Relaxed structures: Fm-3m Rh(110) on Pnma YF3(111)

6 cells of Rh(110) on 1 of YF3(111), with [1-10] along [10-1]; the film is strained by +1.8% and −4.4% in the plane and +0.5% along its normal. The learned potential PET-MAD placed the film on the substrate, for up to three pairs of terminations. DFT then relaxed up to 6 Å on each side of the interface, with the rest of the substrate held and the rest of the film rigid, and the same atoms of each slab alone.

The interface (72 F, 54 Rh and 24 Y atoms), relaxed in r2SCAN+rVV10:
150
Lattice="7.7075 0 0 2.4434 7.7188 0 0 0 44.8" pbc="T T F"
F 3.552 3.007 6.841
F 8.064 5.267 7.107
F 1.348 1.551 7.434
F 5.989 7.612 7.411
Y 1.575 3.658 7.883
F 3.412 5.198 7.91
F 9.597 7.419 8.009
Y 4.971 3.545 8.371
Y 4.04 7.314 8.52
F 7.195 3.179 8.662
F 5.757 5.55 8.73
Y 7.6 6.913 8.75
F 5.394 1.487 9.119
F 3.032 2.949 9.454
F 8.951 5.172 9.521
F 3.292 0.2 9.955
F 0.926 1.131 10.039
F 5.357 3.683 10.536
F 3.666 6.117 10.556
F 8.897 7.484 10.672
Y 6.758 1.968 11.028
F 8.596 3.321 11.229
F 7.04 5.761 11.19
Y 2.607 1.795 11.442
Y 9.205 5.488 11.76
F 3.212 3.951 11.945
F 4.796 1.478 12.055
Y 5.076 5.282 12.178
F 5.333 7.52 12.499
F 0.525 1.186 12.609
F 6.507 3.548 12.714
F 3.228 6.203 13.154
F 8.611 7.128 13.246
F 2.889 2.064 13.686
F 8.871 4.426 13.791
F 6.507 5.811 13.901
Y 4.319 0.346 14.211
F 4.601 4.142 14.331
F 6.168 1.672 14.434
Y 0.159 0.137 14.609
Y 6.793 3.808 14.967
F 0.785 2.274 15.142
F 4.795 7.522 15.245
Y 2.634 3.6 15.365
F 2.889 5.854 15.675
F 8.233 7.239 15.785
F 4.064 1.882 15.889
F 8.492 4.536 16.329
F 6.168 5.462 16.422
F 0.446 0.398 16.862
F 6.427 2.759 16.966
F 4.064 4.144 17.077
Y 4.319 6.398 17.387
F 2.158 2.476 17.507
F 3.725 0.005 17.609
Y 7.867 6.19 17.784
Y 4.35 2.142 18.143
F 6.049 0.608 18.318
F 2.352 5.856 18.42
Y 7.898 1.934 18.54
F 8.153 4.188 18.851
F 5.79 5.572 18.961
F 1.62 0.215 19.065
F 6.049 2.87 19.505
F 3.725 3.795 19.598
F 8.153 6.45 20.038
F 3.984 1.093 20.142
F 1.615 2.475 20.247
Y 1.873 4.726 20.57
F 7.424 0.794 20.707
F 3.725 6.044 20.775
Y 5.426 4.516 20.965
Y 1.911 0.47 21.304
F 6.062 6.666 21.487
F 7.621 4.2 21.607
Y 5.457 0.275 21.727
F 5.745 2.495 22.015
F 3.312 3.891 22.177
F 9.305 6.288 22.248
F 3.594 1.161 22.7
F 1.267 2.093 22.77
F 5.673 4.819 23.171
F 3.945 7.034 23.239
F 6.839 0.798 23.593
Y 7.126 3.068 23.782
F 7.438 6.847 23.936
F 9 4.426 23.987
Y 2.981 2.784 24.188
Y 9.615 6.491 24.487
F 5.128 2.633 24.632
Y 5.435 6.374 24.83
F 3.595 4.915 24.882
F 3.312 0.819 25.224
F 0.994 2.339 25.275
F 6.74 4.625 25.364
F 3.521 7.333 25.652
Rh 3.587 1.129 27.41
Rh 6.131 1.118 27.42
Rh 0.99 1.156 27.392
Rh 3.53 4.968 27.413
Rh 6.132 4.98 27.437
Rh 8.687 5.01 27.409
Rh 2.269 3.052 28.637
Rh 4.851 3.054 28.646
Rh 2.209 6.924 28.637
Rh 7.354 6.916 28.647
Rh 7.42 3.034 28.663
Rh 4.782 6.916 28.651
Rh 1.025 1.122 30.005
Rh 3.593 1.123 29.978
Rh 6.162 1.125 30.019
Rh 3.526 4.981 29.983
Rh 6.096 4.984 29.991
Rh 8.669 4.982 30.019
Rh 2.28 3.055 31.347
Rh 2.215 6.91 31.346
Rh 7.349 6.913 31.343
Rh 4.844 3.053 31.351
Rh 7.414 3.054 31.357
Rh 4.781 6.92 31.352
Rh 1.024 1.126 32.704
Rh 3.593 1.126 32.704
Rh 6.162 1.126 32.704
Rh 3.53 4.985 32.704
Rh 6.099 4.985 32.704
Rh 8.668 4.985 32.704
Rh 2.278 3.055 34.001
Rh 4.847 3.055 34.001
Rh 7.416 3.055 34.001
Rh 2.215 6.915 34.001
Rh 4.784 6.915 34.001
Rh 7.353 6.915 34.001
Rh 1.025 1.126 35.37
Rh 3.594 1.126 35.37
Rh 6.163 1.126 35.37
Rh 3.531 4.986 35.37
Rh 6.1 4.986 35.37
Rh 8.669 4.986 35.37
Rh 2.28 3.054 36.734
Rh 4.849 3.054 36.734
Rh 7.418 3.054 36.734
Rh 2.217 6.914 36.734
Rh 4.786 6.914 36.734
Rh 7.355 6.914 36.734
Rh 1.031 1.122 37.95
Rh 3.6 1.122 37.95
Rh 6.169 1.122 37.95
Rh 3.537 4.981 37.95
Rh 6.106 4.981 37.95
Rh 8.676 4.981 37.95

The slab of Pnma YF3(111) alone (72 F and 24 Y atoms), relaxed in r2SCAN+rVV10:
96
Lattice="7.7075 0 0 2.4434 7.7188 0 0 0 33.6" pbc="T T F"
F 3.552 3.007 7.263
F 8.064 5.267 7.529
F 5.989 7.612 7.832
F 1.348 1.551 7.856
Y 1.575 3.658 8.305
F 3.412 5.198 8.331
F 9.597 7.419 8.431
Y 4.971 3.545 8.793
Y 4.04 7.314 8.941
F 7.195 3.179 9.083
F 5.757 5.55 9.152
Y 7.6 6.913 9.172
F 5.394 1.487 9.541
F 3.032 2.949 9.876
F 8.951 5.172 9.942
F 3.292 0.2 10.377
F 0.926 1.131 10.46
F 5.357 3.683 10.958
F 3.666 6.117 10.978
F 8.897 7.484 11.094
Y 6.758 1.968 11.449
F 7.04 5.761 11.612
F 8.596 3.321 11.651
Y 2.607 1.795 11.864
Y 9.205 5.488 12.182
F 3.212 3.951 12.366
F 4.796 1.478 12.476
Y 5.076 5.282 12.599
F 5.333 7.52 12.92
F 0.525 1.186 13.031
F 6.507 3.548 13.135
F 3.228 6.203 13.575
F 8.611 7.128 13.668
F 2.889 2.064 14.108
F 8.871 4.426 14.212
F 6.507 5.811 14.322
Y 4.319 0.346 14.633
F 4.601 4.142 14.752
F 6.168 1.672 14.855
Y 0.159 0.137 15.03
Y 6.793 3.808 15.389
F 0.785 2.274 15.564
F 4.795 7.522 15.666
Y 2.634 3.6 15.786
F 2.889 5.854 16.096
F 8.233 7.239 16.206
F 4.064 1.882 16.311
F 8.492 4.536 16.751
F 6.168 5.462 16.844
F 0.446 0.398 17.283
F 6.427 2.759 17.388
F 4.064 4.144 17.498
Y 4.319 6.398 17.808
F 2.158 2.476 17.928
F 3.725 0.005 18.031
Y 7.867 6.19 18.206
Y 4.35 2.142 18.564
F 6.049 0.608 18.739
F 2.352 5.856 18.842
Y 7.898 1.934 18.962
F 8.153 4.188 19.272
F 5.79 5.572 19.382
F 1.62 0.215 19.487
F 6.049 2.87 19.927
F 3.725 3.795 20.019
F 8.153 6.45 20.459
F 3.984 1.093 20.564
F 1.617 2.464 20.668
Y 1.868 4.712 20.989
F 7.418 0.797 21.116
F 3.73 6.043 21.229
Y 5.442 4.508 21.407
Y 1.901 0.476 21.724
F 6.064 6.671 21.941
F 7.613 4.225 21.984
Y 5.456 0.308 22.134
F 5.752 2.512 22.486
F 3.268 3.87 22.61
F 9.291 6.305 22.636
F 3.58 1.137 23.128
F 1.209 2.063 23.208
F 5.695 4.823 23.638
F 3.914 7.037 23.71
F 6.809 0.781 24.037
Y 7.049 3.083 24.391
F 8.897 4.438 24.427
F 7.457 6.806 24.537
Y 2.891 2.672 24.643
Y 9.676 6.443 24.798
F 5.049 2.572 25.125
F 3.535 4.783 25.246
Y 5.363 6.32 25.291
F 3.141 0.716 25.699
F 0.937 2.377 25.738
F 6.583 4.69 26.029
F 3.398 6.973 26.312

The strained slab of Fm-3m Rh(110) alone (54 Rh atoms), relaxed in r2SCAN+rVV10:
54
Lattice="7.7075 0 0 2.4434 7.7188 0 0 0 24" pbc="T T F"
Rh 1.044 1.108 6.732
Rh 3.613 1.108 6.732
Rh 6.182 1.108 6.732
Rh 3.55 4.968 6.732
Rh 6.119 4.968 6.732
Rh 8.689 4.968 6.732
Rh 2.297 3.038 7.951
Rh 4.867 3.038 7.951
Rh 7.436 3.038 7.951
Rh 2.235 6.897 7.951
Rh 4.804 6.897 7.951
Rh 7.373 6.897 7.951
Rh 1.044 1.109 9.32
Rh 3.613 1.109 9.32
Rh 6.182 1.109 9.32
Rh 3.55 4.968 9.32
Rh 6.119 4.968 9.32
Rh 8.689 4.968 9.32
Rh 2.297 3.038 10.657
Rh 4.866 3.038 10.657
Rh 7.435 3.038 10.657
Rh 2.234 6.898 10.657
Rh 4.803 6.898 10.657
Rh 7.372 6.898 10.657
Rh 1.043 1.109 12.012
Rh 3.612 1.109 12.012
Rh 6.182 1.109 12.012
Rh 3.549 4.968 12.012
Rh 6.119 4.968 12.012
Rh 8.688 4.968 12.012
Rh 2.297 3.038 13.309
Rh 4.866 3.038 13.309
Rh 7.436 3.038 13.309
Rh 2.234 6.898 13.309
Rh 4.804 6.898 13.309
Rh 7.373 6.898 13.309
Rh 1.044 1.109 14.678
Rh 3.613 1.109 14.678
Rh 6.183 1.109 14.678
Rh 3.551 4.968 14.678
Rh 6.12 4.968 14.678
Rh 8.689 4.968 14.678
Rh 2.299 3.037 16.042
Rh 4.868 3.037 16.042
Rh 7.437 3.037 16.042
Rh 2.236 6.896 16.042
Rh 4.805 6.896 16.042
Rh 7.374 6.896 16.042
Rh 1.05 1.105 17.258
Rh 3.619 1.105 17.258
Rh 6.189 1.105 17.258
Rh 3.557 4.964 17.258
Rh 6.126 4.964 17.258
Rh 8.695 4.964 17.258
